Relaxed structures: Fm-3m Co(100) on Pbca ZnAs(100)

9 cells of Co(100) on 1 of ZnAs(100), with [01-1] along [010]; the film is strained by +1.4% and −2.9% in the plane and +0.8% along its normal. The learned potential PET-MAD placed the film on the substrate, for up to three pairs of terminations. DFT then relaxed up to 6 Å on each side of the interface, with the rest of the substrate held and the rest of the film rigid, and the same atoms of each slab alone.

The interface (As32Co63Zn32), relaxed in r2SCAN+rVV10:
127
Lattice="7.2148 0 0 0 7.5307 0 0 0 48" pbc="T T F"
As 6.649 0.799 7.181
As 4.177 4.56 7.176
Zn 0.923 2.309 8.28
Zn 2.693 6.079 8.272
Zn 4.716 1.163 8.591
Zn 6.116 4.926 8.581
As 3.153 3.084 8.853
As 0.464 6.848 8.854
As 6.699 3.058 10.237
As 4.129 6.817 10.236
Zn 0.83 0.99 10.863
Zn 2.783 4.752 10.86
Zn 4.444 2.757 11.193
Zn 6.385 6.522 11.191
As 3.075 0.784 11.827
As 0.539 4.55 11.827
As 6.681 0.765 13.066
As 4.141 4.53 13.066
Zn 0.836 2.761 13.623
Zn 2.771 6.526 13.623
Zn 4.444 1.005 14.064
Zn 6.379 4.77 14.064
As 3.074 3.001 14.621
As 0.534 6.766 14.621
As 6.681 3.001 15.897
As 4.141 6.766 15.897
Zn 0.836 1.005 16.454
Zn 2.771 4.77 16.454
Zn 4.444 2.761 16.894
Zn 6.379 6.526 16.894
As 3.074 0.765 17.451
As 0.534 4.53 17.451
As 6.681 0.765 18.727
As 4.141 4.53 18.727
Zn 0.836 2.761 19.284
Zn 2.771 6.526 19.284
Zn 4.444 1.005 19.724
Zn 6.379 4.77 19.724
As 3.074 3.001 20.282
As 0.534 6.766 20.282
As 6.681 3.001 21.558
As 4.141 6.766 21.558
Zn 0.836 1.005 22.115
Zn 2.771 4.77 22.115
Zn 4.444 2.761 22.555
Zn 6.379 6.526 22.555
As 3.074 0.765 23.112
As 0.534 4.53 23.112
As 6.756 0.793 24.404
As 4.1 4.389 24.445
Zn 0.942 2.741 24.782
Zn 2.787 6.496 24.862
Zn 4.491 1.018 25.249
Zn 6.29 5.095 25.335
As 3.034 2.796 25.959
As 0.666 6.815 25.959
As 4.468 6.534 26.744
Zn 0.864 0.244 28.263
Zn 3.143 2.744 28.396
Zn 3.464 5.139 28.449
Zn 5.747 0.112 28.479
As 5.893 2.842 28.52
As 0.781 4.985 28.596
As 3.24 0.232 28.668
Co 6.915 1.397 30.244
Co 2.037 1.482 30.334
Co 4.493 1.468 30.298
Co 2.13 3.931 30.304
Co 4.538 3.943 30.286
Co 6.925 3.9 30.345
Co 2.094 6.432 30.305
Co 6.914 6.399 30.276
Co 4.532 6.426 30.356
Co 0.892 0.152 32.024
Co 5.708 0.181 32.017
Co 0.891 2.68 32.022
Co 3.309 2.679 32.038
Co 3.315 5.204 32.038
Co 5.731 5.162 32.032
Co 3.296 0.188 32.053
Co 5.704 2.652 32.056
Co 0.918 5.194 32.062
Co 2.099 1.422 33.79
Co 4.508 1.42 33.794
Co 6.912 1.416 33.793
Co 2.108 3.937 33.792
Co 4.514 3.927 33.79
Co 6.917 3.927 33.793
Co 2.107 6.445 33.794
Co 4.513 6.449 33.779
Co 6.915 6.439 33.79
Co 0.904 0.165 35.566
Co 3.308 0.165 35.566
Co 5.713 0.165 35.566
Co 0.904 2.675 35.566
Co 3.308 2.675 35.566
Co 5.713 2.675 35.566
Co 0.904 5.186 35.566
Co 3.308 5.186 35.566
Co 5.713 5.186 35.566
Co 2.106 1.42 37.332
Co 4.511 1.42 37.332
Co 6.916 1.42 37.332
Co 2.106 3.931 37.332
Co 4.511 3.931 37.332
Co 6.916 3.931 37.332
Co 2.106 6.441 37.332
Co 4.511 6.441 37.332
Co 6.916 6.441 37.332
Co 0.904 0.165 39.098
Co 3.308 0.165 39.098
Co 5.713 0.165 39.098
Co 0.904 2.675 39.098
Co 3.308 2.675 39.098
Co 5.713 2.675 39.098
Co 0.904 5.186 39.098
Co 3.308 5.186 39.098
Co 5.713 5.186 39.098
Co 2.106 1.42 40.864
Co 4.511 1.42 40.864
Co 6.916 1.42 40.864
Co 2.106 3.931 40.864
Co 4.511 3.931 40.864
Co 6.916 3.931 40.864
Co 2.106 6.441 40.864
Co 4.511 6.441 40.864
Co 6.916 6.441 40.864

The strained slab of Fm-3m Co(100) alone (Co63), relaxed in r2SCAN+rVV10:
63
Lattice="7.2148 0 0 0 7.5307 0 0 0 24" pbc="T T F"
Co 2.11 1.413 6.702
Co 4.515 1.413 6.702
Co 6.92 1.413 6.702
Co 2.11 3.924 6.702
Co 4.515 3.924 6.702
Co 6.92 3.924 6.702
Co 2.11 6.434 6.702
Co 4.515 6.434 6.702
Co 6.92 6.434 6.702
Co 0.907 0.158 8.436
Co 3.312 0.158 8.436
Co 5.717 0.158 8.436
Co 0.907 2.668 8.436
Co 3.312 2.668 8.436
Co 5.717 2.668 8.436
Co 0.907 5.179 8.436
Co 3.312 5.179 8.436
Co 5.717 5.179 8.436
Co 2.11 1.413 10.221
Co 4.515 1.413 10.221
Co 6.92 1.413 10.221
Co 2.11 3.924 10.221
Co 4.515 3.924 10.221
Co 6.92 3.924 10.221
Co 2.11 6.434 10.221
Co 4.515 6.434 10.221
Co 6.92 6.434 10.221
Co 0.907 0.158 12
Co 3.312 0.158 12
Co 5.717 0.158 12
Co 0.907 2.668 12
Co 3.312 2.668 12
Co 5.717 2.668 12
Co 0.907 5.179 12
Co 3.312 5.179 12
Co 5.717 5.179 12
Co 2.11 1.413 13.766
Co 4.515 1.413 13.766
Co 6.92 1.413 13.766
Co 2.11 3.924 13.766
Co 4.515 3.924 13.766
Co 6.92 3.924 13.766
Co 2.11 6.434 13.766
Co 4.515 6.434 13.766
Co 6.92 6.434 13.766
Co 0.907 0.158 15.532
Co 3.312 0.158 15.532
Co 5.717 0.158 15.532
Co 0.907 2.668 15.532
Co 3.312 2.668 15.532
Co 5.717 2.668 15.532
Co 0.907 5.179 15.532
Co 3.312 5.179 15.532
Co 5.717 5.179 15.532
Co 2.11 1.413 17.297
Co 4.515 1.413 17.297
Co 6.92 1.413 17.297
Co 2.11 3.924 17.297
Co 4.515 3.924 17.297
Co 6.92 3.924 17.297
Co 2.11 6.434 17.297
Co 4.515 6.434 17.297
Co 6.92 6.434 17.297
